Relaxed structures from a DFT study of the ligand transfer F* + Sn(acac)2 → acac* + SnF(acac), which hands acac to a top Zr atom (originally bonded to 6 F) on β-ZrF4(-111)

They can include metastable forms and reference structures, such as a clean host or a free molecule. Learned potentials proposed many of the starting structures, and made any amorphous part.

A slab (C10F108H14O4SnZr27), relaxed in r2SCAN+rVV10 with the first 40 atoms held:
164
Lattice="12.5928 0 0 -5.6259 14.2797 0 0 0 30" pbc="T T F"
F 6.562 5.092 6
F 6.148 13.282 6.018
F -0.37 8.184 6.238
F 1.135 10.67 6.421
F 6.27 8.835 6.526
F -0.159 4.394 6.559
F 0.443 13.901 6.705
F 3.51 0.959 6.776
F 0.489 1.557 6.794
F 4.364 11.042 6.801
F -3.847 11.376 6.829
F 8.179 2.036 6.931
F 2.119 6.652 6.933
F -2.265 6.295 7.135
F 5.268 2.695 7.272
Zr 12.093 0.12 7.498
Zr 0.02 9.569 7.461
F -1.667 10.677 7.642
F 10.385 1.208 7.726
Zr 5.885 4.556 7.659
F 4.163 5.598 7.713
Zr 5.387 9.849 7.846
Zr 4.942 0.502 7.925
Zr -1.109 5.087 8.024
F 9.955 3.728 8.215
F 3.912 8.376 8.154
F -2.123 13.208 8.306
F -4.617 13.315 8.34
F 6.993 10.913 8.529
F 7.528 3.866 8.616
F 1.436 8.527 8.563
Zr -3.421 11.593 8.655
F 5.202 13.104 8.728
Zr 8.681 2.07 8.759
F 0.542 6.084 8.799
Zr 2.582 6.747 8.757
F -1.248 8.412 8.835
F 6.688 1.378 8.873
F 6.454 6.139 8.859
F 0.396 10.797 9.154
F 6.26 8.591 9.339
F -0.263 3.602 9.357
F -3.415 9.605 9.398
F 8.816 0.098 9.479
F -0.146 0.944 9.486
F 3.985 1.599 9.497
F 4.392 10.836 9.532
F 5.022 3.985 9.566
F 0.007 13.469 9.553
F 2.65 4.784 9.656
F -1.971 6.085 9.758
F 10.359 2.154 10.133
F 4.323 6.819 10.085
F 8.275 7.272 10.145
F -1.77 11.539 10.169
F 2.135 12.167 10.18
Zr -2.429 7.997 10.396
Zr 4.071 12.691 10.39
F 1.721 2.525 10.498
F -4.275 12.061 10.631
Zr 6.229 7.139 10.729
F 7.955 2.63 10.805
Zr 3.641 3.153 10.771
F 1.856 7.223 10.802
Zr 0.131 11.918 10.851
Zr -0.329 2.304 10.973
F -0.495 7.968 11.116
F 5.948 12.743 11.145
F 6.729 5.165 11.241
F 0.918 9.936 11.396
F 5.626 2.835 11.64
F -0.937 4.249 11.642
F 5.698 8.998 11.623
F -2.572 9.35 11.848
F 0.29 0.459 11.894
F 3.743 14.044 11.925
F 9.153 4.415 12.023
F 3.99 11.297 11.987
F -0.566 13.656 12.027
F 3.62 1.642 12.111
F 3.514 4.638 12.119
F -2.543 6.766 12.124
F 3.17 8.876 12.169
F 10.803 1.9 12.443
F 7.454 7.348 12.421
F -3.112 13.6 12.384
Zr 7.294 3.619 12.481
F 5.016 6.695 12.456
Zr 1.085 8.185 12.456
F -0.938 11.215 12.475
F 1.455 12.139 12.503
Zr 7.551 12.755 12.534
F 0.731 2.796 12.749
F -0.112 6.469 13.041
F -3.821 11.114 13.078
Zr -1.801 5.161 13.247
F 6.255 11.165 13.178
Zr 4.715 9.717 13.271
F 8.107 1.964 13.379
F 2.314 6.738 13.429
F -0.696 8.811 13.564
Zr 3.996 0.029 13.712
F 5.49 4.208 13.687
F 5.583 13.594 13.655
Zr 9.899 0.765 13.893
F 7.741 5.158 13.854
F 1.629 9.676 13.891
Zr -2.117 10.296 13.927
Zr 4.015 5.698 14.03
F 2.405 1.352 14.118
F 9.085 8.689 14.09
F 9.976 3.636 14.2
F 6.459 8.875 14.237
F 5.22 1.582 14.276
F 2.681 4.02 14.348
F -2.115 12.409 14.334
F 2.911 13.486 14.303
F -0.282 4.399 14.396
F 4.075 8.234 14.422
F -4.683 13.252 14.356
F 0.282 13.363 14.444
Zr 7.741 7.199 14.507
F 3.657 10.977 14.506
Zr 1.601 11.773 14.541
F 9.764 6.32 14.622
F 11.826 1.663 14.693
Zr 1.006 2.728 14.88
F 5.86 6.428 14.854
F -0.207 10.907 14.924
F 9.511 1.153 15.711
F -2.544 10.227 15.784
O 3.838 0.156 15.874
F 3.619 5.839 15.869
H 9.271 4.192 16.109
O 6.833 3.248 16.257
H 6.304 13.514 16.34
O 1.31 1.294 16.356
Sn 4.859 2.395 16.359
F 1.048 3.817 16.44
F 7.89 7.413 16.379
F 1.914 11.939 16.413
C -2.181 13.621 16.819
C 1.102 0.185 16.933
H -1.461 11.639 16.981
H -0.195 12.881 17.036
C 7.757 3.15 17.148
C 8.816 4.195 17.098
H 8.356 5.175 17.247
C 6.657 14.072 17.214
H 11.646 0.666 17.332
C -1.202 12.633 17.35
C -3.473 13.612 17.316
O 5.814 0.997 17.627
H 9.585 4.04 17.851
H -3.718 12.809 17.997
C 7.83 2.146 18.118
H 6.587 13.413 18.077
C 6.941 1.087 18.244
H -1.255 12.601 18.439
H 1.837 13.339 18.487
H 8.709 2.134 18.745
C 1.64 14.206 19.125
H 8.139 0.114 19.745
H 0.78 13.959 19.749

A slab (C10F108H14O4SnZr27), relaxed in r2SCAN+rVV10 with the first 40 atoms held:
164
Lattice="12.5928 0 0 -5.6259 14.2797 0 0 0 30" pbc="T T F"
F 6.562 5.092 6
F 6.148 13.282 6.018
F -0.37 8.184 6.238
F 1.135 10.67 6.421
F 6.27 8.835 6.526
F -0.159 4.394 6.559
F 0.443 13.901 6.705
F 3.51 0.959 6.776
F 0.489 1.557 6.794
F 4.364 11.042 6.801
F -3.847 11.376 6.829
F 8.179 2.036 6.931
F 2.119 6.652 6.933
F -2.265 6.295 7.135
F 5.268 2.695 7.272
Zr 12.093 0.12 7.498
Zr 0.02 9.569 7.461
F -1.667 10.677 7.642
F 10.385 1.208 7.726
Zr 5.885 4.556 7.659
F 4.163 5.598 7.713
Zr 5.387 9.849 7.846
Zr 4.942 0.502 7.925
Zr -1.109 5.087 8.024
F 9.955 3.728 8.215
F 3.912 8.376 8.154
F -2.123 13.208 8.306
F -4.617 13.315 8.34
F 6.993 10.913 8.529
F 7.528 3.866 8.616
F 1.436 8.527 8.563
Zr -3.421 11.593 8.655
F 5.202 13.104 8.728
Zr 8.681 2.07 8.759
F 0.542 6.084 8.799
Zr 2.582 6.747 8.757
F -1.248 8.412 8.835
F 6.688 1.378 8.873
F 6.454 6.139 8.859
F 0.396 10.797 9.154
F 6.257 8.59 9.342
F -0.285 3.613 9.373
F -3.408 9.606 9.407
F 8.81 0.098 9.47
F -0.159 0.955 9.488
F 3.981 1.592 9.495
F 4.396 10.84 9.534
F 0.017 13.457 9.531
F 5.012 3.992 9.557
F 2.644 4.788 9.662
F -1.973 6.081 9.754
F 4.324 6.812 10.087
F 8.276 7.277 10.15
F 10.352 2.152 10.16
F -1.77 11.539 10.169
F 2.138 12.164 10.181
Zr -2.422 7.99 10.407
Zr 4.071 12.7 10.388
F 1.701 2.533 10.46
F -4.278 12.044 10.621
Zr 6.23 7.137 10.731
F 7.944 2.618 10.805
Zr 3.622 3.153 10.751
F 1.86 7.236 10.799
Zr 0.127 11.917 10.844
Zr -0.331 2.312 10.987
F -0.488 7.942 11.128
F 5.952 12.734 11.137
F 6.751 5.162 11.233
F 0.88 9.942 11.415
F 5.599 2.83 11.611
F 5.69 8.983 11.626
F -0.901 4.258 11.679
F 0.269 0.457 11.893
F -2.562 9.341 11.86
F 3.771 14.073 11.913
F 3.984 11.323 11.987
F -0.562 13.691 11.978
F 3.537 1.65 12.09
F 9.178 4.355 12.079
F 3.484 4.604 12.139
F -2.537 6.734 12.123
F 3.164 8.899 12.165
F -3.11 13.586 12.347
F 7.452 7.341 12.422
F 10.818 1.95 12.494
Zr 7.279 3.608 12.471
F 5.006 6.67 12.465
Zr 1.092 8.18 12.468
F -0.965 11.274 12.489
F 1.444 12.157 12.495
Zr 7.56 12.755 12.518
F 0.793 2.755 12.757
F -0.103 6.502 13.106
F -3.796 11.129 13.08
F 6.276 11.164 13.165
Zr -1.794 5.148 13.296
Zr 4.715 9.742 13.264
F 8.131 1.995 13.413
F 2.365 6.736 13.387
F -0.696 8.847 13.567
Zr 4.02 0.059 13.651
F 5.533 4.176 13.67
F 5.574 13.585 13.66
Zr 9.916 0.767 13.91
F 7.738 5.157 13.859
F 1.635 9.688 13.898
Zr -2.111 10.325 13.947
Zr 4.027 5.634 14.022
F 5.22 1.564 14.067
F 9.087 8.713 14.126
F 2.404 1.234 14.175
F 6.466 8.866 14.228
F 9.998 3.689 14.326
F -4.695 13.236 14.344
F 2.892 13.521 14.28
F 2.761 3.94 14.416
F -0.219 4.37 14.353
F -2.112 12.482 14.385
F 0.287 13.377 14.435
Zr 7.738 7.203 14.511
F 4.062 8.356 14.463
F 3.66 11.035 14.492
Zr 1.618 11.779 14.527
F 9.758 6.351 14.625
F 11.886 1.635 14.719
Zr 1.049 2.705 14.894
F 5.829 6.41 14.857
F -0.203 10.929 14.922
F 9.556 1.115 15.738
F 3.462 6.011 15.779
F -2.544 10.294 15.804
O 4.097 0.285 16.035
H 6.433 13.558 16.256
O 1.413 1.335 16.426
F 1.001 3.829 16.437
F 7.853 7.383 16.384
F 1.906 11.989 16.394
Sn 5.97 1.457 16.535
C 1.231 0.182 16.917
H -1.265 11.704 16.851
C -2.007 13.67 16.878
O 4.702 3.081 17.094
C -3.336 13.595 17.248
C 6.795 14.024 17.177
H -0.034 12.895 17.272
H 11.779 0.596 17.395
C -1.078 12.629 17.401
H 2.6 4.661 17.632
H -3.604 12.718 17.823
H 6.742 13.279 17.968
H 4.11 5.415 18.077
C 4.116 3.305 18.219
C 3.421 4.613 18.347
H -1.273 12.42 18.452
O 5.666 0.808 18.559
C 4.104 2.426 19.311
C 4.851 1.261 19.44
H 3.04 4.769 19.354
H 3.51 2.725 20.162
H -1.261 13.746 20.458
C 4.768 0.453 20.697
H 5.773 0.295 21.091
H 4.141 0.921 21.452

A slab (C10F108H14O4SnZr27), relaxed in r2SCAN+rVV10 with the first 40 atoms held:
164
Lattice="12.5928 0 0 -5.6259 14.2797 0 0 0 30" pbc="T T F"
F 6.562 5.092 6
F 6.148 13.282 6.018
F -0.37 8.184 6.238
F 1.135 10.67 6.421
F 6.27 8.835 6.526
F -0.159 4.394 6.559
F 0.443 13.901 6.705
F 3.51 0.959 6.776
F 0.489 1.557 6.794
F 4.364 11.042 6.801
F -3.847 11.376 6.829
F 8.179 2.036 6.931
F 2.119 6.652 6.933
F -2.265 6.295 7.135
F 5.268 2.695 7.272
Zr 12.093 0.12 7.498
Zr 0.02 9.569 7.461
F -1.667 10.677 7.642
F 10.385 1.208 7.726
Zr 5.885 4.556 7.659
F 4.163 5.598 7.713
Zr 5.387 9.849 7.846
Zr 4.942 0.502 7.925
Zr -1.109 5.087 8.024
F 9.955 3.728 8.215
F 3.912 8.376 8.154
F -2.123 13.208 8.306
F -4.617 13.315 8.34
F 6.993 10.913 8.529
F 7.528 3.866 8.616
F 1.436 8.527 8.563
Zr -3.421 11.593 8.655
F 5.202 13.104 8.728
Zr 8.681 2.07 8.759
F 0.542 6.084 8.799
Zr 2.582 6.747 8.757
F -1.248 8.412 8.835
F 6.688 1.378 8.873
F 6.454 6.139 8.859
F 0.396 10.797 9.154
F 6.261 8.591 9.338
F -0.279 3.612 9.367
F -3.41 9.606 9.404
F 8.815 0.097 9.477
F -0.157 0.951 9.487
F 3.986 1.601 9.491
F 4.395 10.838 9.534
F 0.017 13.456 9.535
F 5.017 3.995 9.56
F 2.643 4.788 9.653
F -1.972 6.081 9.755
F 4.325 6.818 10.085
F 8.277 7.274 10.144
F 10.354 2.154 10.153
F -1.769 11.539 10.172
F 2.139 12.162 10.184
Zr -2.425 7.992 10.405
Zr 4.073 12.693 10.39
F 1.708 2.532 10.465
F -4.276 12.053 10.626
Zr 6.233 7.139 10.728
F 7.945 2.62 10.804
Zr 3.628 3.158 10.757
F 1.858 7.23 10.807
Zr 0.13 11.915 10.847
Zr -0.33 2.313 10.978
F -0.493 7.941 11.125
F 5.952 12.748 11.141
F 6.756 5.166 11.236
F 0.885 9.935 11.41
F 5.607 2.831 11.618
F 5.693 8.996 11.619
F -0.914 4.258 11.673
F 0.282 0.465 11.893
F -2.565 9.344 11.856
F 3.753 14.06 11.922
F 3.995 11.31 11.991
F -0.549 13.68 11.987
F 3.563 1.647 12.087
F 9.175 4.359 12.067
F 3.52 4.641 12.11
F -2.547 6.738 12.123
F 3.163 8.891 12.172
F 7.458 7.357 12.421
F -3.106 13.595 12.364
F 10.815 1.936 12.479
Zr 7.279 3.61 12.473
F 5.024 6.69 12.454
Zr 1.082 8.179 12.468
F -0.956 11.262 12.491
F 1.455 12.137 12.502
Zr 7.562 12.761 12.524
F 0.775 2.781 12.741
F -0.117 6.491 13.093
F -3.802 11.131 13.083
F 6.269 11.165 13.166
Zr -1.803 5.15 13.286
Zr 4.72 9.722 13.268
F 8.132 1.989 13.402
F 2.331 6.731 13.418
F -0.701 8.839 13.565
Zr 4.04 0.051 13.665
F 5.518 4.202 13.666
F 5.585 13.593 13.65
Zr 9.904 0.761 13.891
F 7.748 5.156 13.856
F 1.63 9.676 13.901
Zr 4.026 5.682 14.025
Zr -2.113 10.324 13.95
F 5.242 1.54 14.111
F 9.087 8.72 14.12
F 2.426 1.305 14.158
F 6.461 8.878 14.235
F 9.993 3.683 14.308
F 2.711 3.993 14.334
F -4.686 13.254 14.349
F 2.909 13.492 14.298
F -0.237 4.383 14.384
F 4.077 8.251 14.422
F -2.109 12.464 14.379
F 0.282 13.348 14.439
Zr 7.75 7.205 14.507
F 3.664 10.987 14.506
Zr 1.61 11.773 14.539
F 9.763 6.353 14.626
F 11.882 1.651 14.704
Zr 1.034 2.726 14.869
F 5.861 6.419 14.851
F -0.202 10.909 14.933
F 9.577 1.116 15.723
F 3.589 5.856 15.85
F -2.538 10.292 15.807
O 3.961 0.257 15.98
H 6.406 13.446 16.279
O 1.389 1.305 16.401
F 1.109 3.81 16.431
F 7.873 7.409 16.377
F 1.916 11.95 16.411
Sn 4.63 2.277 16.597
H -1.134 11.78 16.794
C 1.166 0.169 16.905
C -2.101 13.651 16.868
C 6.72 14.035 17.146
H 11.691 0.62 17.225
O 6.485 1.446 17.198
H -0.094 13.097 17.32
C -3.412 13.572 17.271
C -1.099 12.69 17.396
H 2.733 13.919 17.707
H -3.675 12.724 17.889
H 8.922 1.257 18.043
H 6.637 13.397 18.025
C 6.844 0.968 18.334
C 8.25 0.477 18.401
H -1.324 12.407 18.424
O 3.994 1.729 18.564
H 8.526 0.16 19.404
C 6.017 0.856 19.458
C 4.666 1.2 19.517
H 6.455 0.423 20.345
H 3.096 0.209 20.527
C 3.879 0.935 20.762
H 3.375 1.851 21.071
H 4.494 0.554 21.574

A slab (C5F107H7O2Zr27), relaxed in r2SCAN+rVV10 with the first 40 atoms held:
148
Lattice="12.5928 0 0 -5.6259 14.2797 0 0 0 30" pbc="T T F"
F 6.562 5.092 6
F 6.148 13.282 6.018
F -0.37 8.184 6.238
F 1.135 10.67 6.421
F 6.27 8.835 6.526
F -0.159 4.394 6.559
F 0.443 13.901 6.705
F 3.51 0.959 6.776
F 0.489 1.557 6.794
F 4.364 11.042 6.801
F -3.847 11.376 6.829
F 8.179 2.036 6.931
F 2.119 6.652 6.933
F -2.265 6.295 7.135
F 5.268 2.695 7.272
Zr 12.093 0.12 7.498
Zr 0.02 9.569 7.461
F -1.667 10.677 7.642
F 10.385 1.208 7.726
Zr 5.885 4.556 7.659
F 4.163 5.598 7.713
Zr 5.387 9.849 7.846
Zr 4.942 0.502 7.925
Zr -1.109 5.087 8.024
F 9.955 3.728 8.215
F 3.912 8.376 8.154
F -2.123 13.208 8.306
F -4.617 13.315 8.34
F 6.993 10.913 8.529
F 7.528 3.866 8.616
F 1.436 8.527 8.563
Zr -3.421 11.593 8.655
F 5.202 13.104 8.728
Zr 8.681 2.07 8.759
F 0.542 6.084 8.799
Zr 2.582 6.747 8.757
F -1.248 8.412 8.835
F 6.688 1.378 8.873
F 6.454 6.139 8.859
F 0.396 10.797 9.154
F 6.266 8.593 9.343
F -0.294 3.625 9.385
F -3.405 9.603 9.401
F 8.806 0.094 9.464
F -0.152 0.974 9.472
F 4.007 1.583 9.532
F 4.397 10.834 9.533
F 0.054 13.411 9.455
F 5.021 3.996 9.565
F 2.646 4.788 9.66
F -1.968 6.079 9.756
F 4.326 6.811 10.081
F 8.284 7.273 10.145
F 10.354 2.149 10.161
F -1.765 11.541 10.171
F 2.147 12.141 10.18
F 1.707 2.543 10.439
Zr -2.419 7.994 10.417
Zr 4.072 12.696 10.387
F -4.275 12.031 10.614
Zr 3.621 3.174 10.748
Zr 6.237 7.139 10.728
F 7.939 2.631 10.804
F 1.864 7.248 10.82
Zr 0.132 11.918 10.83
Zr -0.331 2.311 10.983
F -0.486 7.889 11.15
F 5.954 12.724 11.12
F 6.786 5.168 11.233
F 0.797 9.944 11.441
F 5.593 2.824 11.635
F 5.641 8.978 11.617
F -0.834 4.263 11.722
F -2.535 9.363 11.844
F -0.489 13.784 11.826
F 0.245 0.455 11.861
F 3.764 14.075 11.9
F 3.995 11.32 11.992
F 3.488 1.689 12.128
F 9.225 4.316 12.105
F 3.504 4.628 12.128
F -2.543 6.717 12.131
F 3.119 8.925 12.197
F -3.114 13.615 12.289
F 5.025 6.661 12.447
F 7.457 7.395 12.412
F 10.815 1.971 12.494
Zr 7.291 3.614 12.48
Zr 1.075 8.186 12.495
F -1.008 11.425 12.527
F 1.439 12.144 12.487
Zr 7.552 12.763 12.516
F 0.857 2.686 12.747
F 6.288 11.147 13.141
F -3.765 11.181 13.101
F -0.119 6.53 13.197
Zr -1.778 5.147 13.319
Zr 4.716 9.74 13.275
F 8.155 2.007 13.41
F 2.35 6.72 13.421
Zr 4.098 0.062 13.495
F -0.718 8.905 13.569
F 5.569 13.564 13.615
F 5.541 4.201 13.663
F 7.766 5.19 13.825
Zr 9.927 0.752 13.903
F 1.596 9.698 13.931
Zr 4.047 5.659 14.027
Zr -2.102 10.401 14.001
F 9.109 8.761 14.136
F 5.153 1.516 14.168
F 6.465 8.89 14.235
F -4.71 13.298 14.308
F 2.894 13.508 14.274
F 2.542 1.195 14.397
F 10.02 3.735 14.392
F 2.756 3.934 14.369
F -0.17 4.323 14.372
F 4.079 8.271 14.421
F 0.261 13.397 14.36
Zr 7.769 7.236 14.501
F 3.645 11.003 14.496
Zr 1.6 11.806 14.545
F -2.129 12.66 14.466
F 9.78 6.382 14.63
F 11.914 1.638 14.663
F 5.866 6.43 14.834
Zr 1.087 2.659 14.858
F -0.238 10.988 14.951
F 9.593 1.113 15.72
F -2.582 10.401 15.827
F 3.581 5.859 15.851
F 7.872 7.417 16.371
F 1.886 11.968 16.402
O 1.162 1.361 16.487
O 1.181 3.937 16.486
C 1.409 1.427 17.74
C 1.467 3.857 17.739
H 2.402 5.733 17.944
H -3.517 13.715 17.924
H 0.693 5.732 18.333
C 1.61 2.641 18.398
C 1.617 5.16 18.441
H -5.18 13.957 18.412
C 1.444 0.121 18.454
H 1.753 0.222 19.491
H 1.833 2.639 19.454
H 1.85 5.034 19.495
